Relaxed structures from a DFT study of C on Ga's site at the As core of the 90° Shockley partial in GaAs (F-43m)

They can include metastable forms and reference structures, such as a clean host or a free molecule. Learned potentials proposed many of the starting structures, and made any amorphous part.

The defect in the dipole's cell (As288CGa287, charge -3), relaxed in r2SCAN:
576
Lattice="19.6274 -19.6999 0.0151 21.968 19.6999 -0.0305 0 0 16.0337" pbc="T T T"
As 22.61 -13.541 0.006
Ga 17.944 -12.746 0.008
As 17.956 -10.274 0.007
As 10.973 -10.248 0.016
Ga 20.277 -9.449 0.006
As 20.333 -6.988 0.008
As 27.225 -6.975 0
Ga 22.653 -6.155 0.004
Ga 29.532 -6.173 0.012
Ga 8.604 -6.109 0.013
Ga 15.711 -6.147 0
As 36.286 -3.922 0.013
As 8.511 -3.651 0.015
As 15.843 -3.688 -0.003
As 22.783 -3.699 0.007
As 29.623 -3.731 0.018
Ga 3.815 -2.863 0.008
Ga 18.207 -2.878 0.004
Ga 25.105 -2.859 -0.002
As 18.542 -0.433 0.005
As 25.394 -0.41 0
C 36.135 -0.435 0.011
Ga 1.084 0.405 0.002
Ga 20.868 0.409 -0.008
As 35.275 2.623 -0.015
As 21.142 2.858 0.001
As 28.105 2.866 0.011
As 14.356 2.998 -0.008
Ga 16.642 3.74 0.001
Ga 23.474 3.696 0.004
As 30.574 6.121 0.024
As 16.714 6.173 0.002
As 23.587 6.153 -0.001
Ga 19.012 6.971 -0.005
Ga 25.917 6.979 0.005
Ga 32.92 6.954 -0.006
As 19.036 9.413 -0.007
As 25.953 9.441 -0.005
Ga 14.432 10.199 0.016
Ga 21.332 10.247 -0.011
Ga 28.28 10.267 0.003
As 14.416 12.626 0.045
As 21.296 12.697 -0.019
As 28.255 12.733 -0.012
Ga 16.72 13.375 -0.002
Ga 23.592 13.537 -0.019
Ga 18.88 16.696 -0.019
Ga 31.923 -2.914 0.089
As 3.436 -0.415 0.071
Ga 7.906 0.403 0.055
Ga 30.509 3.63 0.055
As 32.446 -0.53 0.243
Ga 13.89 0.615 0.275
Ga 11.644 0.611 1.307
As 35.073 -0.579 1.627
Ga 12.188 -6.049 1.942
As 12.251 -3.564 1.853
As 10.962 2.933 1.896
Ga 34.151 3.59 1.909
Ga 8.7 7.027 1.944
As 21.93 19.26 1.949
As 16.914 -16.84 1.964
Ga 19.223 -16.013 1.996
As 19.143 -13.552 2.004
As 26.041 -13.497 1.987
Ga 14.448 -12.753 2.007
Ga 21.45 -12.727 2.007
As 14.465 -10.264 2.008
As 21.436 -10.268 2.007
As 28.316 -10.241 1.987
Ga 30.629 -9.48 1.996
Ga 9.82 -9.382 2.026
Ga 16.798 -9.44 2.013
Ga 23.739 -9.432 2.007
As 30.638 -7.054 2.001
As 16.85 -6.969 2.02
As 23.784 -6.981 2.007
As 9.835 -6.887 2.014
Ga 19.188 -6.159 2.014
Ga 26.093 -6.161 2.001
As 5.035 -3.664 2.021
As 19.321 -3.699 2.023
As 26.198 -3.71 2
Ga 35.195 -3.006 1.987
Ga 21.662 -2.866 2.012
Ga 28.506 -2.898 1.998
Ga 14.697 -2.812 1.983
As 21.943 -0.416 2.022
As 28.792 -0.45 1.953
Ga 17.511 0.399 2.039
Ga 24.279 0.429 2
Ga 39.217 0.404 1.962
As 4.225 2.876 1.994
As 17.717 2.856 2.007
As 24.614 2.875 2.014
Ga 20.023 3.681 2.011
Ga 26.983 3.69 2.026
Ga 6.479 3.761 1.959
Ga 13.206 3.821 1.97
As 20.135 6.134 2.002
As 34.079 6.096 2.001
As 13.266 6.238 1.999
As 27.078 6.158 2.014
Ga 15.576 6.973 2.006
Ga 22.444 6.973 2.005
Ga 29.433 6.955 2.036
As 15.59 9.403 2.013
As 22.484 9.43 1.997
As 29.463 9.445 2.011
Ga 17.891 10.198 2.01
Ga 24.796 10.27 1.999
As 17.867 12.629 2.013
As 24.773 12.731 1.99
Ga 20.141 13.487 1.996
Ga 27.088 13.575 1.995
As 20.046 15.932 1.992
Ga 22.302 16.808 1.972
Ga 32.92 -6.224 2.071
As 32.905 -3.788 2.137
Ga 7.353 -2.784 2.061
As 15.216 -0.401 2.066
Ga 4.64 0.427 2.057
As 31.702 2.762 2.059
As 7.028 -0.331 2.199
Ga 31.155 0.312 2.19
As 11.755 -0.356 3.639
Ga 35.955 0.412 3.738
Ga 11.199 -2.747 3.914
Ga 27.703 0.394 3.94
As 35.415 2.841 3.935
Ga 9.848 3.811 3.924
As 9.842 6.243 3.941
As 20.408 -16.829 4.003
Ga 22.702 -16 4.014
As 15.672 -13.55 4.006
As 22.606 -13.546 4.012
Ga 17.986 -12.727 4.011
Ga 24.898 -12.718 4.006
As 17.974 -10.263 4.012
As 24.87 -10.271 4.008
As 10.98 -10.247 4.028
Ga 27.167 -9.464 3.997
Ga 13.307 -9.389 4.004
Ga 20.292 -9.444 4.012
As 20.343 -6.986 4.014
As 27.179 -7.032 4.005
As 13.332 -6.896 3.985
Ga 29.49 -6.304 4.001
Ga 22.659 -6.153 4.011
Ga 15.692 -6.113 4.024
Ga 8.682 -5.992 4.026
As 29.495 -3.895 3.989
As 36.29 -3.798 4.011
As 22.788 -3.699 4.012
As 15.791 -3.646 4.036
As 8.707 -3.483 4.03
Ga 3.796 -2.87 4.013
Ga 18.178 -2.859 4.028
Ga 25.109 -2.869 4.004
As 38.257 -0.451 4.004
As 3.435 -0.417 4.005
As 25.381 -0.419 4.001
Ga 1.105 0.415 3.971
As 28.151 2.833 4.026
As 14.278 2.869 3.96
As 21.149 2.86 4.018
As 7.563 3.007 3.99
Ga 16.579 3.67 4.004
Ga 23.48 3.699 4.017
Ga 37.73 3.68 3.96
As 16.684 6.121 4.007
As 30.598 6.087 4.049
As 23.597 6.161 4.01
Ga 18.989 6.934 4.009
Ga 12.135 7.027 4.001
Ga 25.927 6.996 4.011
Ga 32.935 6.957 4.002
As 19.03 9.379 4.008
As 12.136 9.453 4.004
As 25.975 9.466 4.003
Ga 14.447 10.208 4.014
Ga 21.324 10.229 4.004
Ga 28.307 10.312 4.005
As 14.44 12.636 4.03
As 21.298 12.68 3.999
As 28.314 12.798 3.996
Ga 16.72 13.463 4.005
Ga 23.588 13.531 3.992
As 23.477 15.985 3.981
Ga 18.901 16.791 3.985
As 18.52 -0.415 4.095
Ga 14.056 0.394 4.053
Ga 20.866 0.409 4.058
Ga 30.591 3.578 4.068
Ga 31.722 -3.02 4.154
Ga 8.064 0.618 4.287
As 31.22 -0.623 4.595
Ga 10.302 0.608 5.328
As 34.887 -0.465 5.748
As 28.948 -0.588 5.794
As 10.931 2.932 5.907
As 16.955 -16.827 6.015
Ga 19.257 -16.001 6.022
As 19.157 -13.542 6.021
As 26.036 -13.497 6.026
Ga 14.504 -12.716 6.012
Ga 21.461 -12.723 6.022
As 21.438 -10.265 6.02
As 14.488 -10.24 6.004
As 28.315 -10.248 6.002
Ga 30.619 -9.463 6.026
Ga 9.822 -9.384 6.029
Ga 16.819 -9.431 6.016
Ga 23.741 -9.435 6.012
As 16.868 -6.968 6.013
As 23.78 -6.985 6.017
As 30.625 -7.035 6.029
As 9.834 -6.89 6.029
Ga 19.205 -6.157 6.019
Ga 26.089 -6.181 6.013
Ga 12.184 -6.05 6.01
As 5.008 -3.688 6.013
As 19.343 -3.701 6.019
As 26.176 -3.737 6.016
As 12.237 -3.561 6.009
Ga 28.483 -2.985 5.981
Ga 21.687 -2.869 6.024
Ga 35.124 -2.928 5.967
Ga 7.312 -2.799 6.013
As 22.02 -0.423 6.039
Ga 24.355 0.425 6.034
Ga 39.363 0.43 5.985
As 4.211 2.881 6.013
As 17.691 2.853 6.017
As 24.63 2.877 6.019
Ga 13.223 3.72 5.973
Ga 20.01 3.671 6.016
Ga 26.993 3.69 6.006
Ga 34.255 3.664 5.99
Ga 6.478 3.761 6.019
As 20.127 6.127 6.014
As 34.153 6.141 5.994
As 13.252 6.169 5.992
As 27.083 6.159 6.014
Ga 8.703 7.013 5.964
Ga 15.557 6.953 6.006
Ga 22.438 6.966 6.01
Ga 29.432 6.969 6.023
As 15.584 9.39 6.012
As 22.48 9.423 6.008
As 29.462 9.454 6.011
Ga 17.884 10.201 6.003
Ga 24.79 10.262 6.004
As 17.87 12.64 5.995
As 24.763 12.72 5.997
Ga 20.144 13.51 5.998
Ga 27.075 13.559 5.992
As 20.054 15.962 5.988
Ga 22.322 16.819 5.993
As 22.056 19.281 5.993
Ga 32.931 -6.28 6.05
As 32.91 -3.855 6.088
Ga 14.652 -2.784 6.063
As 6.742 -0.391 6.091
Ga 4.454 0.418 6.053
Ga 17.327 0.409 6.089
As 31.922 2.804 6.086
As 14.932 -0.334 6.206
Ga 32.64 0.409 6.272
As 10.189 -0.379 7.639
Ga 35.966 0.368 7.778
Ga 10.82 -2.767 7.914
Ga 9.86 3.78 7.929
As 20.411 -16.826 8.041
Ga 22.7 -15.996 8.035
As 15.67 -13.546 8.028
As 22.615 -13.536 8.029
Ga 17.988 -12.723 8.03
Ga 24.897 -12.671 8.02
As 10.986 -10.255 8.032
As 17.973 -10.257 8.027
As 24.885 -10.227 8.02
Ga 13.319 -9.423 8.015
Ga 20.293 -9.437 8.027
Ga 27.191 -9.418 8.007
As 20.346 -6.976 8.029
As 27.227 -6.972 8.019
As 13.365 -6.944 7.992
Ga 29.535 -6.172 8.033
Ga 8.602 -6.103 8.032
Ga 15.716 -6.144 8.021
Ga 22.669 -6.147 8.028
As 36.274 -3.808 7.953
As 15.848 -3.687 8.018
As 22.81 -3.689 8.032
As 29.603 -3.72 8.027
As 8.508 -3.646 8.035
Ga 3.822 -2.861 8.037
Ga 18.213 -2.875 8.027
Ga 25.143 -2.854 8.03
As 18.554 -0.432 8.029
As 25.57 -0.416 7.982
As 38.266 -0.445 7.96
Ga 20.885 0.405 8.023
Ga 27.994 0.41 7.973
As 35.431 2.804 7.999
As 7.615 2.888 8.002
As 21.146 2.856 8.019
As 28.201 2.862 7.986
As 14.352 3 8.009
Ga 30.613 3.613 8.049
Ga 16.637 3.744 8.018
Ga 23.478 3.695 8.016
Ga 37.737 3.685 8.008
As 30.606 6.107 8.017
As 9.834 6.216 7.965
As 16.71 6.178 8.016
As 23.588 6.152 8.015
Ga 32.949 6.944 8.006
Ga 12.133 6.996 7.994
Ga 19.008 6.976 8.014
Ga 25.916 6.978 8.012
As 12.135 9.428 8.006
As 19.036 9.418 8.013
As 25.953 9.441 8.009
Ga 14.446 10.192 8.017
Ga 21.331 10.253 8.009
Ga 28.278 10.273 8.011
As 14.437 12.619 8.033
As 21.3 12.704 8.006
As 28.253 12.738 8.003
Ga 16.716 13.456 7.981
Ga 23.596 13.542 8.005
As 23.494 15.995 8.002
Ga 18.885 16.792 7.978
Ga 31.932 -3.018 8.149
As 3.466 -0.411 8.113
Ga 1.129 0.418 8.075
Ga 7.894 0.406 8.078
Ga 13.883 0.616 8.291
As 32.536 -0.636 8.525
Ga 11.638 0.612 9.322
As 34.783 -0.627 9.662
As 12.25 -3.563 9.869
As 10.961 2.935 9.912
As 16.935 -16.848 10.05
Ga 19.238 -16.007 10.048
As 19.149 -13.548 10.037
As 26.04 -13.495 10.01
Ga 14.457 -12.767 10.038
Ga 21.456 -12.72 10.033
As 14.467 -10.274 10.027
As 21.444 -10.261 10.029
As 28.311 -10.239 10.009
Ga 30.617 -9.471 10.025
Ga 9.824 -9.382 10.036
Ga 16.8 -9.444 10.035
Ga 23.749 -9.421 10.029
As 16.854 -6.972 10.04
As 23.804 -6.968 10.03
As 30.622 -7.042 10.035
As 9.836 -6.887 10.028
Ga 19.194 -6.158 10.035
Ga 26.115 -6.141 10.028
Ga 12.188 -6.048 9.959
As 5.034 -3.664 10.048
As 19.335 -3.697 10.042
As 26.246 -3.687 10.035
Ga 35.156 -3.041 9.964
Ga 21.682 -2.862 10.033
Ga 14.695 -2.811 9.999
As 22.014 -0.416 10.025
Ga 24.389 0.416 9.995
Ga 39.217 0.39 10.042
As 4.223 2.878 10.026
As 17.715 2.86 10.021
As 24.639 2.87 10.007
Ga 34.127 3.531 10.03
Ga 20.022 3.684 10.023
Ga 27.007 3.675 10.007
Ga 6.477 3.762 9.984
Ga 13.205 3.823 9.986
As 20.134 6.137 10.017
As 27.088 6.149 10.006
As 34.096 6.054 10.006
As 13.267 6.24 10.016
Ga 8.698 7.029 9.966
Ga 15.577 6.977 10.021
Ga 22.443 6.974 10.018
Ga 29.435 6.964 10.02
As 15.589 9.407 10.026
As 22.484 9.431 10.013
As 29.464 9.451 10.009
Ga 17.881 10.227 10.012
Ga 24.796 10.27 10.014
As 17.848 12.668 10.003
As 24.772 12.731 10.011
Ga 20.127 13.516 10.004
Ga 27.087 13.575 10.015
As 20.02 15.964 9.995
Ga 22.289 16.815 9.998
As 21.935 19.266 10.011
Ga 32.934 -6.329 10.074
As 32.93 -3.926 10.14
Ga 28.569 -2.876 10.057
Ga 7.35 -2.782 10.084
As 15.213 -0.4 10.079
As 28.953 -0.434 10.057
Ga 4.638 0.428 10.106
Ga 17.506 0.403 10.052
As 31.692 2.794 10.104
As 7.026 -0.33 10.23
Ga 31.294 0.355 10.365
As 11.755 -0.356 11.653
Ga 11.199 -2.747 11.931
As 37.93 -0.475 11.922
Ga 9.851 3.809 11.943
Ga 22.701 -15.996 12.046
As 15.624 -13.609 12.041
As 22.61 -13.539 12.036
Ga 17.948 -12.76 12.038
Ga 24.904 -12.701 12.028
As 10.979 -10.255 12.032
As 17.959 -10.287 12.034
As 24.888 -10.247 12.029
Ga 20.281 -9.455 12.033
Ga 13.304 -9.395 12.021
Ga 27.188 -9.419 12.019
As 20.345 -6.992 12.032
As 27.229 -6.973 12.031
As 13.332 -6.9 11.999
Ga 29.538 -6.176 12.043
Ga 15.69 -6.116 12.039
Ga 22.665 -6.149 12.032
Ga 8.682 -5.995 12.04
As 36.258 -3.799 12.016
As 22.81 -3.694 12.032
As 15.791 -3.647 12.049
As 8.708 -3.486 12.047
Ga 3.784 -2.871 12.038
Ga 18.178 -2.858 12.038
Ga 25.139 -2.855 12.036
As 3.408 -0.42 12.049
As 25.456 -0.408 12.027
Ga 1.063 0.403 12.044
Ga 20.88 0.408 12.045
Ga 27.804 0.427 12.039
As 14.28 2.869 11.974
As 21.156 2.86 12.022
As 28.128 2.874 12.035
As 7.567 3.004 12.009
Ga 37.642 3.6 12.02
Ga 16.579 3.675 12.019
Ga 23.491 3.694 12.017
As 16.683 6.128 12.024
As 30.576 6.141 12.042
As 9.842 6.24 11.959
As 23.602 6.157 12.016
Ga 18.987 6.943 12.018
Ga 32.929 6.946 12.012
Ga 12.134 7.024 12.018
Ga 25.933 6.987 12.014
As 12.133 9.448 12.021
As 19.022 9.391 12.011
As 25.977 9.459 12.012
Ga 14.45 10.187 12.04
Ga 21.319 10.234 12.014
Ga 28.309 10.306 12.015
As 21.285 12.686 12.004
As 28.315 12.792 12.01
Ga 16.701 13.468 12.011
Ga 23.578 13.531 12.01
As 23.462 15.985 12.004
Ga 18.857 16.821 11.988
As 20.407 -16.834 12.051
As 29.635 -3.732 12.059
Ga 31.935 -2.911 12.139
As 18.528 -0.414 12.095
Ga 35.297 0.258 12.138
Ga 14.055 0.395 12.066
As 35.283 2.761 12.062
Ga 30.523 3.665 12.096
As 14.438 12.603 12.063
As 32.485 -0.532 12.289
Ga 8.071 0.616 12.31
Ga 10.309 0.607 13.346
Ga 39.076 0.365 13.927
As 10.936 2.93 13.924
Ga 19.195 -16.032 14.044
As 19.129 -13.566 14.042
As 26.038 -13.496 14.043
Ga 14.437 -12.763 14.041
Ga 21.44 -12.733 14.038
As 14.463 -10.272 14.02
As 21.435 -10.271 14.037
As 28.314 -10.247 14.018
Ga 16.795 -9.452 14.033
Ga 30.614 -9.461 14.037
Ga 9.822 -9.388 14.04
Ga 23.741 -9.426 14.029
As 16.857 -6.983 14.028
As 23.795 -6.972 14.035
As 30.626 -7.035 14.047
As 9.835 -6.894 14.041
Ga 19.194 -6.166 14.032
Ga 12.184 -6.052 14.023
Ga 26.107 -6.141 14.033
As 5.008 -3.696 14.027
As 19.333 -3.709 14.028
As 26.234 -3.69 14.042
As 12.238 -3.562 14.022
Ga 21.675 -2.873 14.029
Ga 7.312 -2.805 14.029
As 21.996 -0.426 14.035
As 28.902 -0.424 14.049
Ga 24.321 0.429 14.019
As 4.222 2.879 14.031
As 17.695 2.855 14.029
As 24.614 2.879 14.031
Ga 13.228 3.716 13.988
Ga 20.017 3.672 14.023
Ga 26.969 3.706 14.036
Ga 6.485 3.763 14.036
As 20.129 6.13 14.023
As 34.071 6.094 14.016
As 13.255 6.163 14.006
As 27.075 6.17 14.03
Ga 8.703 7.015 13.979
Ga 15.557 6.951 14.03
Ga 22.442 6.963 14.021
Ga 29.423 6.981 14.048
As 15.58 9.387 14.045
As 22.479 9.421 14.017
As 29.458 9.461 14.028
Ga 17.88 10.196 14.015
Ga 24.792 10.254 14.016
As 17.853 12.63 14.004
As 24.761 12.713 14.009
Ga 20.126 13.498 14.006
Ga 27.075 13.55 14.008
As 20.022 15.944 13.983
Ga 22.281 16.821 14.006
As 21.874 19.269 14.012
As 16.877 -16.866 14.065
Ga 32.928 -6.286 14.078
As 32.936 -3.88 14.124
Ga 35.184 -3.021 14.077
Ga 28.552 -2.861 14.052
Ga 14.652 -2.784 14.075
As 6.746 -0.396 14.109
Ga 4.461 0.414 14.071
Ga 17.331 0.41 14.093
As 31.668 2.792 14.095
Ga 34.097 3.587 14.12
As 14.934 -0.333 14.217
Ga 31.305 0.316 14.229
As 34.941 -0.622 14.504
As 10.2 -0.382 15.654
Ga 10.824 -2.77 15.929
Ga 9.864 3.778 15.943
As 20.406 -16.835 16.036
Ga 22.696 -15.999 16.04
As 15.627 -13.585 16.04
Ga 24.893 -12.674 16.033
As 24.882 -10.23 16.034
Ga 13.309 -9.425 16.028
Ga 27.187 -9.419 16.021
As 13.361 -6.946 16.006
As 38.064 -0.548 16.008
Ga 27.729 0.422 15.993
As 7.621 2.885 16.015
Ga 37.519 3.624 16.007
As 9.835 6.212 15.978
Ga 12.133 6.987 16.007
As 12.132 9.415 16.013
As 23.486 15.991 16.002
